Relaxed crystal structures

InH2F5 (P21/m), relaxed in HSE06+D3:
{"group": "P2_1/m", "cell": {"a": 8.117, "b": 8.137, "c": 6.579, "beta": 108}, "sites": [["In", "2a", 0, 0, 0], ["In", "2b", 0.5, 0, 0], ["F", "4f", 0.2511, 0.0482, 0.0041], ["F", "2e", -0.0499, 0.25, -0.0105], ["F", "2e", 0.5449, 0.25, -0.0095], ["F", "4f", 0.0791, 0.0174, 0.3311], ["F", "4f", 0.5867, 0.0169, 0.3314], ["F", "2e", 0.1317, 0.25, 0.5288], ["F", "2e", 0.632, 0.25, 0.528], ["H", "4f", 0.1055, 0.1333, 0.4304], ["H", "4f", 0.6094, 0.1331, 0.4298]]}

Li9CuIn4F24 (R-3), relaxed in HSE06+D3:
{"group": "R-3", "cell": {"a": 10.389, "c": 13.655}, "sites": [["Cu", "3a", 0, 0, 0], ["In", "3b", 0, 0, 0.5], ["In", "9d", 0.5, 0, 0.5], ["Li", "9e", 0.5, 0, 0], ["Li", "18f", 0.5059, -0.0035, 0.1884], ["F", "18f", -0.0002, -0.1516, 0.0769], ["F", "18f", 0.5021, -0.1594, 0.0898], ["F", "18f", -0.006, 0.3475, 0.091], ["F", "18f", 0.4842, 0.3477, 0.093]]}

In(SeO4)(OH) (Pnma), relaxed in r2SCAN:
{"group": "Pnma", "cell": {"a": 7.855, "b": 6.923, "c": 7.647}, "sites": [["In", "4c", 0.1229, 0.25, 0.251], ["Se", "4c", 0.8726, 0.25, 0.858], ["O", "4c", 0.6992, 0.25, -0.0225], ["O", "4c", 0.0462, 0.25, 0.9791], ["O", "8d", 0.8742, 0.0641, 0.7256], ["O", "4c", 0.3725, 0.25, 0.1545], ["H", "4c", 0.3732, 0.25, 0.0278]]}

In(SeO4)(OH) (P-1), relaxed in HSE06+D3:
{"group": "P-1", "cell": {"a": 5.556, "b": 5.591, "c": 7.614, "alpha": 107.75, "beta": 104.98, "gamma": 100.44}, "sites": [["In", "1e", 0.5, 0.5, 0], ["In", "1h", 0.5, 0.5, 0.5], ["Se", "2i", 0.8326, 0.1673, 0.2364], ["O", "2i", 0.1141, 0.229, 0.3992], ["O", "2i", 0.7606, 0.8799, 0.0659], ["O", "2i", 0.8328, 0.3888, 0.1387], ["O", "2i", 0.6118, 0.1639, 0.3453], ["O", "2i", 0.4275, 0.6204, 0.2637], ["H", "2i", 0.4339, 0.8036, 0.3038]]}

InMoO4(OH) (P-1), relaxed in HSE06+D3:
{"group": "P-1", "cell": {"a": 5.81, "b": 5.81, "c": 7.763, "alpha": 107.95, "beta": 102.53, "gamma": 101.42}, "sites": [["In", "1e", 0.5, 0.5, 0], ["In", "1h", 0.5, 0.5, 0.5], ["Mo", "2i", 0.8407, 0.1701, 0.2219], ["O", "2i", 0.1413, 0.239, 0.365], ["O", "2i", 0.7396, 0.8625, 0.0512], ["O", "2i", 0.8155, 0.3846, 0.1097], ["O", "2i", 0.6438, 0.1957, 0.3654], ["O", "2i", 0.4648, 0.631, 0.2743], ["H", "2i", 0.4682, 0.8061, 0.317]]}

In(TeO4)(OH) (P-1), relaxed in r2SCAN:
{"group": "P-1", "cell": {"a": 5.905, "b": 5.877, "c": 7.835, "alpha": 106.5, "beta": 103.65, "gamma": 106.01}, "sites": [["In", "1e", 0.5, 0.5, 0], ["In", "1h", 0.5, 0.5, 0.5], ["Te", "2i", 0.813, 0.1941, 0.2427], ["O", "2i", 0.1069, 0.2748, 0.4269], ["O", "2i", 0.7318, 0.8878, 0.0565], ["O", "2i", 0.8264, 0.4303, 0.1341], ["O", "2i", 0.5706, 0.1676, 0.3526], ["O", "2i", 0.4321, 0.6006, 0.2598], ["H", "2i", 0.3883, 0.7508, 0.2858]]}

TlIn2(OH)F8·H2O (P21/m), relaxed in HSE06+D3:
{"group": "P2_1/m", "cell": {"a": 7.875, "b": 7.891, "c": 8.012, "beta": 118.46}, "sites": [["Tl", "2b", 0.5, 0, 0], ["In", "2c", 0, 0, 0.5], ["In", "2d", 0.5, 0, 0.5], ["F", "4f", 0.2117, 0.0536, 0.42], ["F", "4f", 0.5853, 0.0566, 0.7782], ["F", "4f", 0.2024, -0.0602, 0.7719], ["F", "2e", 0.5425, 0.25, 0.4469], ["F", "2e", 0.0078, 0.25, 0.581], ["O", "2e", 0.4007, 0.25, -0.0084], ["H", "2e", 0.2896, 0.25, 0.019], ["O", "2e", 0.1048, 0.25, 0.061], ["H", "4f", 0.1016, 0.1541, 0.1337]]}

In(SeO4)(OH) (P21/c), relaxed in HSE06+D3:
{"group": "P2_1/n", "cell": {"a": 7.455, "b": 7.783, "c": 6.893, "beta": 91.25}, "sites": [["In", "4e", 0.2555, 0.1215, 0.2578], ["Se", "4e", 0.8513, 0.8795, 0.2461], ["O", "4e", 0.9701, 0.7054, 0.2238], ["O", "4e", 0.9773, 0.0483, 0.2843], ["O", "4e", 0.7267, 0.9104, 0.0534], ["O", "4e", 0.713, 0.8567, 0.4249], ["O", "4e", 0.1545, 0.3689, 0.2205], ["H", "4e", 0.03, 0.365, 0.177]]}

In(SeO4)(OH) (P21/c), relaxed in HSE06+D3:
{"group": "P2_1/c", "cell": {"a": 7.155, "b": 8.558, "c": 7.619, "beta": 116.44}, "sites": [["In", "4e", 0.7496, 0.25, -0.0013], ["Se", "4e", 0.7482, 0.9179, 0.2459], ["O", "4e", 0.9206, 0.8061, 0.4116], ["O", "4e", 0.5695, 0.8123, 0.0762], ["O", "4e", 0.8652, 0.0244, 0.144], ["O", "4e", 0.6409, 0.031, 0.3476], ["O", "4e", 0.7616, 0.3479, 0.2538], ["H", "4e", 0.8535, 0.4374, 0.292]]}

In(NO3)(OH)F (C2/m), relaxed in HSE06+D3:
{"group": "C2/m", "cell": {"a": 8.303, "b": 7.454, "c": 7.263, "beta": 103.36}, "sites": [["In", "4e", 0.25, 0.25, 0], ["F", "4g", 0, 0.2808, 0], ["O", "4i", 0.2007, 0, -0.1276], ["H", "4i", 0.2287, 0, -0.2498], ["O", "8j", 0.2907, 0.1461, 0.291], ["N", "4i", 0.3061, 0, 0.3783], ["O", "4i", 0.3371, 0, 0.549]]}

In(SeO4)(OH) (P21/c), relaxed in HSE06+D3:
{"group": "P2_1/n", "cell": {"a": 6.728, "b": 8.358, "c": 6.748, "beta": 89.94}, "sites": [["In", "4e", 0.2455, 0.1005, 0.2559], ["Se", "4e", 0.2512, 0.005, 0.7527], ["O", "4e", 0.3112, 0.1226, 0.5691], ["O", "4e", 0.1724, 0.107, 0.9421], ["O", "4e", 0.5582, 0.1016, 0.1801], ["O", "4e", 0.9283, 0.1129, 0.3264], ["O", "4e", 0.2745, 0.3493, 0.2083], ["H", "4e", 0.3407, 0.344, 0.0804]]}

In(SeO4)(OH) (P212121), relaxed in HSE06+D3:
{"group": "P2_12_12_1", "cell": {"a": 7.759, "b": 6.841, "c": 7.386}, "sites": [["In", "4a", 0.1232, 0.2347, 0.4998], ["Se", "4a", 0.8707, 0.2361, 0.0985], ["O", "4a", 0.7047, 0.2936, 0.222], ["O", "4a", 0.0405, 0.1898, 0.2229], ["O", "4a", 0.8292, 0.0471, 0.9731], ["O", "4a", 0.9095, 0.4179, 0.9609], ["O", "4a", 0.3751, 0.2112, 0.4061], ["H", "4a", 0.3811, 0.1576, 0.2846]]}
